Relaxed structures from a DFT study of the I2 stacking fault on (0001) in a random wurtzite Ga0.75Sc0.25N alloy

They can include metastable forms and reference structures, such as a clean host or a free molecule. Learned potentials proposed many of the starting structures, and made any amorphous part.

The alloy (54 Ga, 72 N and 18 Sc atoms), relaxed in r2SCAN:
144
Lattice="9.8186 -5.6688 0 0 11.3376 0 1.6364 -0.9448 15.6899" pbc="T T T"
Sc 6.581 -1.975 0.244
Sc 8.245 0.928 0.207
Sc 6.593 3.781 0.23
Ga 1.589 0.913 0.28
Ga 4.881 0.969 0.298
Ga 0.043 3.739 0.306
Ga 3.185 3.812 0.318
Ga 1.675 6.635 0.303
Ga 8.216 6.57 0.285
Ga 4.88 6.667 0.283
Ga 0.075 9.465 0.321
Ga 3.208 9.451 0.303
N 1.481 0.864 2.234
N 5.029 1.013 2.237
N 4.885 6.811 2.236
N 3.139 9.457 2.243
N 6.688 -1.946 2.314
N 9.822 -1.928 2.277
N 8.265 0.896 2.31
N 6.667 3.705 2.284
N 9.809 3.756 2.287
N 3.141 3.853 2.263
N 1.631 6.639 2.269
N 8.142 6.562 2.261
Sc 4.941 -0.97 2.84
Sc 3.222 1.863 2.803
Sc 4.928 4.783 2.762
Ga 6.566 -3.783 2.917
Ga 9.742 -3.82 2.889
Ga 8.242 -0.966 2.94
Ga 6.664 1.855 2.912
Ga 9.835 1.896 2.917
Ga 8.207 4.695 2.916
Ga 1.56 4.772 2.891
Ga 3.229 7.631 2.893
Ga 1.569 10.378 2.92
N 1.534 4.806 4.847
N 4.958 4.761 4.84
N 9.69 -3.849 4.871
N 4.964 -0.951 4.942
N 8.209 -0.966 4.92
N 1.624 -0.922 4.896
N 3.269 1.787 4.884
N 6.683 1.803 4.878
N 9.841 1.94 4.889
N 8.169 4.699 4.885
N 6.519 7.536 4.889
N 3.271 7.721 4.855
Ga 8.118 -2.853 5.51
Ga 4.929 -2.814 5.533
Ga 3.315 -0.064 5.53
Ga 6.597 -0.035 5.546
Ga 9.783 0.081 5.525
Sc 1.59 2.835 5.495
Sc 4.972 2.799 5.514
Ga 8.212 2.833 5.526
Ga 9.774 5.629 5.501
Sc 3.264 5.75 5.502
Ga 6.55 5.657 5.52
Ga 1.632 8.558 5.521
N 8.057 -2.826 7.474
N 3.409 -0.093 7.507
N 6.576 0.001 7.524
N 9.809 0.178 7.505
N 8.154 2.858 7.506
N 6.44 5.597 7.496
N 9.766 5.565 7.457
N 1.649 8.521 7.492
N 4.918 8.466 7.507
N 4.927 2.821 7.599
N 1.692 2.895 7.59
N 3.26 5.695 7.582
Sc 9.747 -1.809 8.113
Sc 1.665 0.871 8.084
Ga 4.961 0.936 8.147
Ga 8.151 1.013 8.145
Ga 9.812 3.731 8.126
Ga 3.305 9.385 8.123
Ga 6.495 -1.873 8.16
Ga 3.331 3.822 8.181
Ga 6.533 3.763 8.187
Ga 4.89 6.601 8.153
Sc 8.12 6.575 8.211
Ga 1.655 6.668 8.154
N 1.585 0.856 10.123
N 4.964 1.009 10.091
N 8.098 1.038 10.104
N 9.83 3.736 10.104
N 3.379 3.852 10.124
N 1.721 6.638 10.106
N 4.941 6.619 10.11
N 3.288 9.326 10.07
N 6.503 -1.863 10.169
N 9.702 -1.88 10.162
N 6.574 3.806 10.179
N 8.172 6.601 10.34
Ga 6.532 0.077 10.745
Sc 1.638 2.831 10.71
Ga 1.668 8.481 10.737
Ga 8.134 -2.802 10.814
Sc 3.311 -0.059 10.763
Sc 9.799 0.069 10.803
Ga 4.929 2.85 10.751
Ga 8.195 2.866 10.78
Ga 9.845 5.591 10.776
Ga 3.322 5.699 10.751
Ga 6.491 5.669 10.789
Ga 4.886 8.458 10.752
N 6.522 0.168 12.703
N 4.771 2.784 12.718
N 3.243 5.644 12.723
N 9.98 5.571 12.709
N 6.395 5.695 12.716
N 1.678 8.473 12.699
N 4.798 8.451 12.703
N 8.234 -2.73 12.78
N 3.304 -0.032 12.846
N 1.644 2.8 12.791
N 8.291 2.838 12.762
N 9.856 0.019 12.895
Sc 8.218 6.568 13.209
Ga 9.884 -1.895 13.388
Sc 6.475 -1.817 13.354
Ga 1.679 0.921 13.405
Ga 4.87 0.972 13.423
Ga 8.183 0.964 13.363
Ga 9.934 3.748 13.364
Ga 3.225 3.781 13.38
Sc 6.476 3.758 13.373
Ga 1.695 6.64 13.388
Ga 4.826 6.618 13.373
Ga 3.246 9.421 13.391
N 9.931 -1.983 15.319
N 3.281 -1.88 15.34
N 8.097 0.882 15.287
N 9.982 3.793 15.311
N 8.202 6.438 15.293
N 4.905 6.642 15.335
N 1.782 6.696 15.331
N 6.458 -1.862 15.446
N 1.639 0.935 15.365
N 4.863 0.97 15.417
N 3.249 3.809 15.35
N 6.441 3.822 15.482

The alloy (54 Ga, 72 N and 18 Sc atoms), relaxed in r2SCAN:
144
Lattice="9.8186 -5.6688 0 0 11.3376 0 -1.6364 -0.9448 15.7027" pbc="T T T"
Sc 6.571 -1.976 0.232
Sc 8.236 0.943 0.2
Sc 6.58 3.8 0.238
Ga 8.218 -4.762 0.281
Ga 1.611 0.915 0.269
Ga 4.88 0.97 0.286
Ga 0.046 3.745 0.303
Ga 3.196 3.808 0.287
Ga 1.669 6.632 0.29
Ga 4.875 6.647 0.271
Ga 3.213 9.437 0.306
Ga 0.074 9.476 0.304
N 1.532 0.862 2.22
N 5.031 1.006 2.225
N 3.157 3.842 2.221
N 4.875 6.771 2.226
N 8.156 -4.755 2.259
N 6.665 -1.959 2.3
N 3.152 -1.924 2.256
N 8.231 0.947 2.307
N 0 3.759 2.283
N 6.65 3.755 2.304
N 1.609 6.63 2.256
N -0.006 9.454 2.264
Sc 3.258 1.875 2.832
Sc 4.899 4.771 2.832
Ga 6.543 -3.802 2.902
Ga 1.592 -0.967 2.908
Sc 4.931 -0.974 2.852
Ga 8.206 -0.933 2.894
Ga -0.031 1.845 2.862
Ga 6.624 1.903 2.923
Ga 8.219 4.723 2.921
Ga 1.593 4.76 2.876
Ga 0.007 7.603 2.894
Ga 3.216 7.574 2.901
N 0.011 1.783 4.826
N 1.684 4.766 4.825
N 6.423 -3.865 4.882
N 1.683 -0.945 4.881
N 8.1 -0.874 4.858
N 3.387 1.814 4.92
N 6.563 1.93 4.897
N 4.877 4.697 4.932
N 8.185 4.747 4.896
N 3.237 7.55 4.876
N 0.007 7.725 4.854
N 4.924 -0.965 4.963
Ga 4.846 -2.862 5.518
Sc 8.15 -2.848 5.472
Ga 0.046 -0.054 5.504
Ga 6.518 0.067 5.533
Sc 1.682 2.808 5.529
Ga 4.933 2.831 5.549
Ga 8.182 2.886 5.516
Ga 6.504 5.613 5.511
Ga 3.266 5.667 5.524
Sc -0.006 5.758 5.504
Ga 1.653 8.537 5.52
Ga 3.311 -0.034 5.559
N 4.785 -2.844 7.483
N 0.145 -0.086 7.482
N 3.293 -0.009 7.534
N 6.541 0.169 7.513
N 4.886 2.851 7.526
N 8.199 2.851 7.49
N 3.154 5.598 7.497
N 6.506 5.559 7.467
N 1.646 8.476 7.498
N 8.249 -2.784 7.567
N 1.648 2.823 7.609
N -0.013 5.697 7.583
Sc 8.219 -4.8 8.084
Sc 6.482 -1.823 8.106
Ga 4.878 1.001 8.148
Ga 6.545 3.726 8.134
Ga 0.033 9.392 8.115
Ga 3.226 -1.881 8.166
Ga 1.687 0.935 8.151
Ga 8.201 0.999 8.158
Ga 0.052 3.825 8.185
Ga 3.259 3.762 8.19
Ga 1.613 6.609 8.154
Sc 4.848 6.56 8.213
N 8.134 -4.813 10.125
N 1.689 1.006 10.094
N 4.827 1.031 10.105
N 8.266 0.971 10.111
N 6.561 3.737 10.109
N 0.1 3.853 10.126
N 1.666 6.622 10.111
N 0.016 9.329 10.065
N 3.233 -1.867 10.174
N 6.434 -1.887 10.158
N 3.3 3.806 10.182
N 4.902 6.599 10.342
Sc 8.183 -2.841 10.723
Ga 3.26 0.074 10.747
Ga 1.651 2.85 10.748
Ga 8.217 2.813 10.742
Ga 4.865 -2.805 10.818
Sc 0.038 -0.06 10.772
Sc 6.526 0.064 10.805
Ga 4.925 2.862 10.775
Ga 6.575 5.591 10.781
Ga 0.048 5.7 10.755
Ga 3.218 5.671 10.79
Ga 1.613 8.459 10.754
N 3.252 0.167 12.704
N 1.492 2.782 12.711
N 8.226 2.806 12.705
N -0.031 5.645 12.727
N 6.708 5.573 12.715
N 3.123 5.7 12.715
N 1.525 8.45 12.705
N 8.186 -2.869 12.804
N 4.962 -2.732 12.787
N 5.025 2.835 12.753
N 0.03 -0.034 12.853
N 6.582 0.017 12.901
Sc 4.944 6.567 13.218
Sc 3.206 3.754 13.349
Ga 8.226 -4.748 13.417
Ga 6.61 -1.893 13.401
Sc 3.201 -1.817 13.355
Ga 1.599 0.972 13.418
Ga 4.911 0.969 13.367
Ga 8.24 0.972 13.391
Ga 6.659 3.749 13.367
Ga -0.049 3.78 13.383
Ga 1.553 6.616 13.377
Ga -0.023 9.419 13.399
N 6.655 -1.976 15.337
N 4.82 0.901 15.294
N 6.701 3.798 15.315
N 4.926 6.436 15.304
N 1.632 6.635 15.34
N -1.495 6.701 15.335
N 0.018 9.455 15.348
N 8.193 -4.733 15.381
N 3.178 -1.862 15.448
N 1.599 0.969 15.402
N -0.024 3.808 15.351
N 3.166 3.82 15.443

The alloy (54 Ga, 72 N and 18 Sc atoms), relaxed in r2SCAN:
144
Lattice="9.8186 -5.6688 0 0 11.3376 0 0 1.8896 15.7" pbc="T T T"
Sc 6.569 -1.975 0.225
Sc 8.232 0.93 0.211
Sc 6.594 3.789 0.224
Ga 1.604 0.929 0.265
Ga 4.868 0.978 0.299
Ga 0.042 3.745 0.297
Ga 3.199 3.811 0.293
Ga 1.67 6.623 0.305
Ga 4.888 6.644 0.271
Ga 8.227 6.579 0.285
Ga 3.204 9.443 0.297
Ga 0.076 9.474 0.308
N 1.514 0.895 2.213
N 5 1.026 2.244
N 3.171 3.858 2.229
N 4.902 6.761 2.224
N 3.129 9.424 2.241
N 6.649 -1.957 2.289
N 9.809 -1.91 2.269
N 8.214 0.899 2.319
N 6.689 3.721 2.283
N 9.817 3.773 2.27
N 1.61 6.611 2.283
N 8.172 6.586 2.267
Sc 4.91 -0.97 2.829
Sc 4.953 4.749 2.811
Ga 9.78 -3.79 2.891
Ga 8.193 -0.98 2.92
Sc 3.228 1.901 2.859
Ga 6.624 1.879 2.934
Ga 9.8 1.907 2.885
Ga 1.583 4.726 2.887
Ga 8.228 4.723 2.917
Ga 6.566 7.546 2.904
Ga 3.242 7.579 2.867
Ga 1.577 10.413 2.892
N 9.739 1.978 4.844
N 1.633 4.622 4.849
N 3.333 7.585 4.817
N 9.807 -3.76 4.875
N 4.877 -0.959 4.935
N 8.071 -1.017 4.902
N 6.566 1.868 4.915
N 5.029 4.647 4.906
N 8.206 4.772 4.888
N 6.528 7.519 4.876
N 1.637 10.558 4.855
N 3.322 1.886 4.952
Ga 8.137 -2.885 5.495
Ga 6.487 -0.021 5.524
Sc 9.785 0.007 5.488
Ga 1.668 2.778 5.52
Ga 8.155 2.908 5.515
Sc 3.325 5.633 5.526
Ga 6.573 5.661 5.536
Ga 9.816 5.723 5.517
Ga 4.915 8.489 5.518
Sc 1.643 8.588 5.495
Ga 3.29 0.025 5.553
Ga 4.956 2.803 5.555
N 8.127 -2.946 7.452
N 3.276 -0.033 7.524
N 6.429 0.01 7.489
N 1.766 2.749 7.499
N 4.94 2.829 7.532
N 8.175 3.007 7.496
N 6.523 5.689 7.514
N 4.798 8.421 7.494
N 0.014 11.356 7.49
N 0.065 5.727 7.581
N 3.287 5.655 7.607
N 1.627 8.529 7.576
Ga 1.664 0.888 8.126
Sc 8.12 1.023 8.115
Sc 0.021 3.707 8.082
Ga 3.324 3.767 8.148
Ga 6.517 3.841 8.145
Ga 8.178 6.563 8.13
Ga 0.02 9.501 8.15
Sc 6.481 -1.933 8.208
Ga 4.861 0.958 8.17
Ga 4.898 6.592 8.191
Ga 1.693 6.659 8.184
Ga 3.253 9.436 8.156
N 9.765 -1.976 10.121
N 1.65 0.825 10.075
N 3.328 3.842 10.09
N 6.466 3.868 10.104
N 8.196 6.571 10.107
N 1.74 6.689 10.125
N 0.085 9.473 10.104
N 3.304 9.453 10.113
N 4.868 0.97 10.177
N 8.069 0.954 10.167
N 4.939 6.639 10.183
N 6.536 -1.902 10.338
Ga 4.898 2.911 10.745
Sc 0.002 5.666 10.718
Ga 3.29 5.684 10.747
Ga 0.032 11.314 10.742
Ga 8.207 -2.912 10.777
Ga 3.249 -0.046 10.756
Ga 6.5 0.032 10.819
Sc 1.672 2.778 10.763
Sc 8.164 2.903 10.809
Ga 6.563 5.697 10.779
Ga 1.684 8.535 10.755
Ga 4.855 8.504 10.791
N 8.344 -2.931 12.71
N 3.161 -0.054 12.709
N 4.888 3.003 12.701
N 3.129 5.618 12.71
N 1.604 8.48 12.729
N 4.759 8.533 12.717
N 0.042 11.306 12.706
N 6.595 0.104 12.788
N 1.666 2.802 12.844
N 0.005 5.637 12.797
N 6.662 5.669 12.759
N 8.219 2.854 12.903
Sc 6.582 -1.937 13.215
Ga 1.611 0.919 13.394
Ga 8.246 0.942 13.395
Sc 4.835 1.021 13.358
Ga 0.042 3.757 13.407
Ga 3.234 3.808 13.414
Ga 6.546 3.799 13.369
Ga 1.588 6.615 13.382
Sc 4.843 6.587 13.352
Ga 8.298 6.585 13.367
Ga 3.189 9.449 13.381
Ga 0.057 9.474 13.399
N 8.29 0.856 15.327
N 1.649 0.96 15.344
N 6.455 3.721 15.296
N 8.345 6.636 15.314
N 6.57 9.269 15.298
N 0.141 9.529 15.347
N 3.269 9.466 15.347
N 0.008 3.775 15.366
N 3.231 3.81 15.397
N 1.615 6.641 15.351
N 4.811 6.649 15.448
N 4.811 0.979 15.453

The alloy (54 Ga, 72 N and 18 Sc atoms), relaxed in r2SCAN:
144
Lattice="9.8186 -5.6688 0 0 11.3376 0 -1.6364 0.9448 15.6952" pbc="T T T"
Sc 6.564 -1.978 0.24
Sc 8.23 0.939 0.199
Sc 6.584 3.791 0.225
Ga 1.598 0.907 0.274
Ga 4.872 0.969 0.294
Ga 0.041 3.738 0.33
Ga 3.205 3.811 0.32
Ga 1.681 6.641 0.321
Ga 8.217 6.568 0.284
Ga 4.889 6.657 0.273
Ga 3.21 9.444 0.303
Ga 0.073 9.468 0.308
N 1.499 0.841 2.22
N 5.004 1.01 2.231
N 4.913 6.799 2.226
N 3.14 9.434 2.247
N 6.66 -1.948 2.303
N 8.207 0.929 2.298
N -0.003 3.747 2.321
N 6.66 3.723 2.281
N 3.177 3.854 2.268
N 1.632 6.649 2.301
N 8.156 6.56 2.259
N -0.014 9.427 2.262
Sc 4.918 -0.964 2.85
Sc 3.208 1.862 2.817
Sc 4.949 4.796 2.807
Ga 6.589 -3.782 2.915
Ga 8.193 -0.933 2.905
Ga -0.047 1.815 2.889
Ga 6.6 1.885 2.928
Ga 8.214 4.69 2.912
Ga 1.596 4.766 2.872
Ga -0.027 7.576 2.892
Ga 3.277 7.614 2.908
Ga 1.567 10.355 2.916
N 1.659 4.764 4.806
N -0.102 7.623 4.836
N 6.599 -3.776 4.887
N 4.889 -0.921 4.944
N 8.077 -0.868 4.862
N -0.017 1.743 4.851
N 3.221 1.777 4.886
N 6.495 1.895 4.909
N 8.185 4.687 4.872
N 5.033 4.79 4.884
N 3.419 7.649 4.871
N 1.617 10.348 4.885
Sc -0.017 3.769 5.415
Ga 6.514 -1.882 5.471
Ga 3.274 -1.84 5.54
Ga 1.606 0.875 5.528
Ga 4.861 0.944 5.529
Ga 8.153 0.988 5.491
Sc 3.322 3.773 5.491
Ga 6.573 3.77 5.523
Ga 8.177 6.531 5.493
Ga 4.982 6.634 5.53
Sc 1.659 6.698 5.471
Ga -0.023 9.45 5.506
N 6.509 -1.911 7.429
N 3.178 -1.802 7.513
N 1.575 0.971 7.514
N 4.771 1.027 7.5
N 8.295 0.992 7.464
N 6.555 3.71 7.51
N 0.086 3.848 7.505
N 8.172 6.447 7.452
N 4.932 6.518 7.512
N 0.012 9.428 7.467
N 3.274 3.815 7.575
N 1.715 6.653 7.567
Sc 8.2 -2.899 8.07
Sc 6.519 0.051 8.07
Ga 8.23 2.835 8.118
Ga 1.658 2.87 8.136
Ga 6.551 5.576 8.124
Ga 0.08 5.718 8.126
Ga 1.619 8.529 8.145
Ga -0.007 11.275 8.107
Ga 3.195 0.059 8.16
Ga 4.878 2.868 8.158
Ga 3.291 5.661 8.195
Sc 4.856 8.487 8.202
N 8.134 -2.91 10.122
N 6.463 -0.007 10.14
N 8.27 2.838 10.085
N 1.677 2.901 10.091
N 4.85 2.907 10.122
N 6.561 5.621 10.106
N 0.083 5.731 10.091
N 1.654 8.515 10.107
N 0.006 11.228 10.063
N 3.233 0.036 10.176
N 3.298 5.695 10.194
N 4.904 8.497 10.338
Ga 3.256 1.977 10.747
Ga 1.64 4.745 10.748
Ga 8.216 4.686 10.729
Ga 0.047 7.574 10.75
Ga 1.609 10.355 10.749
Sc 8.192 -0.955 10.776
Ga 4.875 -0.902 10.807
Sc 0.031 1.834 10.791
Sc 6.542 1.937 10.828
Ga 4.927 4.749 10.78
Ga 6.577 7.479 10.773
Ga 3.216 7.568 10.784
N 3.244 2.065 12.705
N 1.483 4.677 12.717
N 8.225 4.685 12.697
N -0.03 7.526 12.728
N 6.711 7.46 12.709
N 3.122 7.595 12.711
N 1.523 10.34 12.702
N 8.19 -0.978 12.841
N 4.967 -0.834 12.778
N 5.021 4.725 12.76
N 0.027 1.857 12.866
N 6.584 1.903 12.921
Sc 4.947 8.461 13.202
Sc 3.2 0.076 13.344
Sc 3.203 5.649 13.348
Ga 8.221 -2.863 13.429
Ga 6.607 -0.007 13.42
Ga 1.595 2.867 13.428
Ga 4.905 2.857 13.366
Ga 8.246 2.858 13.399
Ga 6.662 5.635 13.359
Ga -0.044 5.674 13.414
Ga 1.553 8.507 13.375
Ga -0.027 11.303 13.393
N 0.012 0.004 15.34
N 4.812 2.78 15.289
N 6.706 5.682 15.306
N 4.935 8.326 15.288
N 1.636 8.527 15.341
N -1.487 8.581 15.343
N 8.188 -2.844 15.387
N 6.654 -0.095 15.351
N 3.175 0.029 15.436
N 1.589 2.864 15.416
N -0.021 5.699 15.387
N 3.166 5.714 15.449

The alloy (54 Ga, 72 N and 18 Sc atoms), relaxed in r2SCAN:
144
Lattice="9.8186 -5.6688 0 0 11.3376 0 0 -1.8896 15.6969" pbc="T T T"
Sc 6.562 -1.976 0.23
Sc 8.227 0.936 0.193
Sc 6.581 3.794 0.234
Ga 8.215 -4.77 0.288
Ga 1.601 0.905 0.275
Ga 4.872 0.969 0.289
Ga 0.04 3.738 0.328
Ga 3.21 3.815 0.319
Ga 1.678 6.638 0.32
Ga 4.889 6.654 0.272
Ga 3.207 9.445 0.296
Ga 0.071 9.467 0.311
N 3.136 -1.902 2.239
N 1.506 0.837 2.222
N 5.009 1.01 2.222
N 4.912 6.8 2.225
N 8.153 -4.772 2.266
N 6.658 -1.941 2.291
N 9.814 -1.922 2.318
N 8.201 0.916 2.291
N 6.657 3.731 2.293
N 9.8 3.753 2.27
N 3.189 3.862 2.267
N 1.624 6.642 2.301
Sc 4.914 -0.964 2.843
Sc 3.221 1.868 2.809
Sc 4.953 4.807 2.835
Ga 9.779 -3.852 2.879
Ga 6.581 -3.765 2.915
Ga 1.566 -0.988 2.921
Ga 8.188 -0.941 2.916
Ga 6.605 1.885 2.921
Ga 9.777 1.894 2.889
Ga 8.214 4.696 2.921
Ga 1.598 4.757 2.872
Ga 3.268 7.615 2.892
N 0.005 1.739 4.833
N 9.687 1.924 4.834
N 1.665 4.737 4.808
N 3.393 7.653 4.844
N 6.584 -3.74 4.887
N 1.614 -0.998 4.9
N 4.878 -0.921 4.934
N 8.071 -0.892 4.882
N 3.275 1.782 4.873
N 6.51 1.9 4.891
N 8.189 4.704 4.887
N 5.041 4.822 4.922
Sc 9.807 -1.92 5.428
Sc 1.643 6.68 5.442
Ga 8.168 -4.763 5.465
Ga 3.278 -1.856 5.541
Ga 6.484 -1.855 5.517
Ga 1.654 0.89 5.493
Ga 4.91 0.937 5.528
Ga 8.122 0.956 5.516
Ga 9.785 3.743 5.499
Sc 3.343 3.771 5.508
Ga 6.581 3.766 5.528
Ga 4.957 6.691 5.532
N 8.135 -4.745 7.42
N 3.213 -1.851 7.522
N 6.405 -1.817 7.489
N 8.185 0.877 7.502
N 1.727 1.017 7.464
N 4.915 0.977 7.496
N 9.811 3.617 7.456
N 6.574 3.662 7.508
N 0.1 3.808 7.521
N 1.653 6.594 7.528
N 4.825 6.711 7.509
N 3.351 3.815 7.595
Sc 0.023 -0.054 8.044
Sc 8.136 -2.794 8.103
Ga 3.301 0.047 8.108
Ga 6.506 0.032 8.126
Ga 8.193 2.738 8.126
Ga 1.717 2.875 8.141
Ga 0.041 5.667 8.139
Ga 1.633 8.452 8.129
Ga 4.83 -2.774 8.163
Ga 4.934 2.812 8.185
Sc 6.49 5.638 8.191
Ga 3.264 5.694 8.156
N 9.774 -5.733 10.102
N 3.318 0.08 10.064
N 6.478 0.077 10.095
N 8.204 2.79 10.107
N 1.723 2.887 10.102
N 0.079 5.676 10.106
N 3.297 5.679 10.119
N 1.643 8.408 10.083
N 4.865 -2.796 10.179
N 8.087 -2.841 10.166
N 4.94 2.853 10.183
N 6.541 5.66 10.329
Ga 4.89 -0.852 10.736
Ga 3.283 1.912 10.75
Ga 0.035 7.525 10.74
Ga 6.501 -3.742 10.814
Sc 1.672 -0.983 10.785
Sc 8.165 -0.892 10.831
Sc 0.006 1.884 10.781
Ga 6.569 1.913 10.772
Ga 1.683 4.738 10.751
Ga 4.857 4.727 10.782
Ga 8.22 4.65 10.766
Ga 3.243 7.52 10.756
N 4.88 -0.765 12.696
N 3.123 1.841 12.717
N 8.352 4.626 12.704
N 1.606 4.69 12.73
N 4.762 4.754 12.71
N 0.043 7.52 12.704
N 3.159 7.503 12.708
N 6.599 -3.675 12.784
N 0.01 1.854 12.844
N 6.663 1.889 12.752
N 1.666 -0.975 12.863
N 8.218 -0.931 12.925
Sc 6.585 5.621 13.205
Sc 4.835 -2.756 13.339
Sc 4.845 2.809 13.346
Ga 8.242 -2.843 13.416
Ga 0.041 -0.03 13.433
Ga 3.233 0.034 13.429
Ga 6.54 0.026 13.366
Ga 1.594 2.837 13.414
Ga 8.298 2.802 13.361
Ga 0.064 5.691 13.4
Ga 3.192 5.668 13.376
Ga 1.61 8.471 13.393
N 8.291 -2.931 15.347
N 6.446 -0.049 15.289
N 8.339 2.848 15.31
N 6.571 5.491 15.29
N 0.148 5.746 15.346
N 3.272 5.69 15.342
N 1.644 8.507 15.34
N 4.808 -2.803 15.43
N 0.006 -0.012 15.391
N 3.225 0.031 15.417
N 1.617 2.863 15.387
N 4.805 2.88 15.444

The alloy (54 Ga, 72 N and 18 Sc atoms), relaxed in r2SCAN:
144
Lattice="9.8186 -5.6688 0 0 11.3376 0 1.6364 0.9448 15.6824" pbc="T T T"
Sc 6.563 -1.979 0.232
Sc 8.228 0.939 0.206
Sc 6.59 3.791 0.234
Ga 1.603 0.903 0.283
Ga 4.868 0.968 0.297
Ga 0.038 3.736 0.347
Ga 3.203 3.806 0.341
Ga 1.677 6.639 0.336
Ga 8.217 6.568 0.29
Ga 4.896 6.661 0.276
Ga 3.212 9.443 0.301
Ga 0.072 9.464 0.317
N 1.509 0.828 2.229
N 4.997 1.011 2.232
N 4.932 6.812 2.225
N 3.149 9.43 2.24
N 6.661 -1.943 2.293
N 9.805 -1.925 2.345
N 8.197 0.935 2.305
N 6.669 3.736 2.286
N 9.8 3.749 2.273
N 3.175 3.847 2.295
N 1.625 6.645 2.322
N 8.156 6.562 2.264
Sc 3.21 1.854 2.848
Sc 4.955 4.811 2.792
Ga 9.778 -3.871 2.889
Sc 4.923 -0.965 2.854
Ga 8.174 -0.922 2.914
Ga 6.587 1.899 2.923
Ga 9.775 1.902 2.919
Ga 8.222 4.699 2.928
Ga 1.589 4.759 2.892
Ga 3.287 7.61 2.892
Ga 6.603 7.575 2.935
Ga 1.57 10.331 2.913
N 9.826 -3.964 4.841
N 1.639 4.747 4.832
N 3.44 7.636 4.838
N 4.895 -0.915 4.946
N 8.049 -0.842 4.871
N 3.231 1.773 4.928
N 6.459 1.939 4.889
N 9.682 1.935 4.878
N 8.2 4.705 4.892
N 5.048 4.844 4.864
N 6.637 7.608 4.916
N 1.625 10.287 4.876
Sc 9.751 -1.936 5.369
Sc 1.674 6.702 5.436
Ga 6.51 -1.837 5.542
Ga 1.619 0.808 5.5
Ga 8.068 1.006 5.505
Sc 3.353 3.8 5.463
Ga 6.57 3.812 5.505
Ga 9.791 3.763 5.538
Ga 8.199 6.551 5.531
Ga 5.013 6.681 5.519
Ga 3.302 9.461 5.516
Ga 4.885 0.939 5.557
N 9.77 -1.923 7.441
N 6.462 -1.808 7.518
N 1.617 0.766 7.459
N 4.856 0.983 7.538
N 8.03 1.021 7.479
N 9.816 3.707 7.514
N 6.545 3.805 7.48
N 3.359 3.86 7.544
N 8.199 6.492 7.503
N 1.736 6.656 7.526
N 4.983 6.661 7.497
N 3.279 9.429 7.477
Ga 3.267 -0.058 8.109
Sc 9.772 0.042 8.089
Sc 1.657 2.764 8.069
Ga 4.942 2.877 8.131
Ga 8.134 2.865 8.125
Ga 6.552 5.646 8.146
Ga 9.819 5.57 8.131
Ga 3.361 5.731 8.133
Ga 1.677 8.511 8.14
Ga 4.891 8.526 8.123
Sc 8.124 -2.874 8.206
Ga 6.469 0.052 8.164
N 3.28 -0.104 10.066
N 1.596 2.762 10.124
N 4.966 2.911 10.081
N 8.114 2.912 10.094
N 9.833 5.624 10.109
N 3.374 5.741 10.093
N 1.721 8.518 10.101
N 4.927 8.509 10.09
N 6.508 0.033 10.18
N 9.731 -0.003 10.157
N 6.565 5.691 10.152
N 8.177 -2.845 10.343
Ga 4.881 -0.989 10.742
Ga 6.533 1.977 10.74
Ga 4.921 4.75 10.746
Ga 1.671 10.364 10.735
Ga 9.857 -3.855 10.773
Ga 8.147 -0.907 10.811
Sc 3.317 1.842 10.784
Sc 9.806 1.946 10.823
Sc 1.655 4.722 10.768
Ga 8.193 4.751 10.763
Ga 3.321 7.579 10.751
Ga 6.485 7.558 10.771
N 9.99 -3.877 12.707
N 4.794 -1.005 12.695
N 6.519 2.066 12.698
N 4.761 4.678 12.715
N 8.29 4.727 12.747
N 3.241 7.525 12.728
N 6.391 7.582 12.7
N 1.678 10.355 12.699
N 8.241 -0.839 12.782
N 1.65 4.691 12.834
N 3.304 1.857 12.861
N 9.855 1.905 12.917
Sc 8.219 -2.883 13.185
Sc 6.471 0.075 13.33
Ga 3.247 -0.035 13.388
Ga 9.883 -0.007 13.412
Ga 1.68 2.807 13.427
Ga 4.871 2.868 13.424
Ga 8.177 2.859 13.361
Sc 6.476 5.646 13.358
Ga 9.933 5.636 13.354
Ga 3.231 5.673 13.415
Ga 1.7 8.526 13.396
Ga 4.826 8.501 13.371
N 9.93 -0.094 15.345
N 3.284 0.001 15.334
N 8.083 2.782 15.284
N 9.981 5.682 15.3
N 8.211 8.323 15.27
N 4.909 8.521 15.337
N 1.785 8.578 15.34
N 6.447 0.032 15.419
N 1.646 2.824 15.387
N 4.861 2.865 15.409
N 3.252 5.696 15.391
N 6.439 5.712 15.462
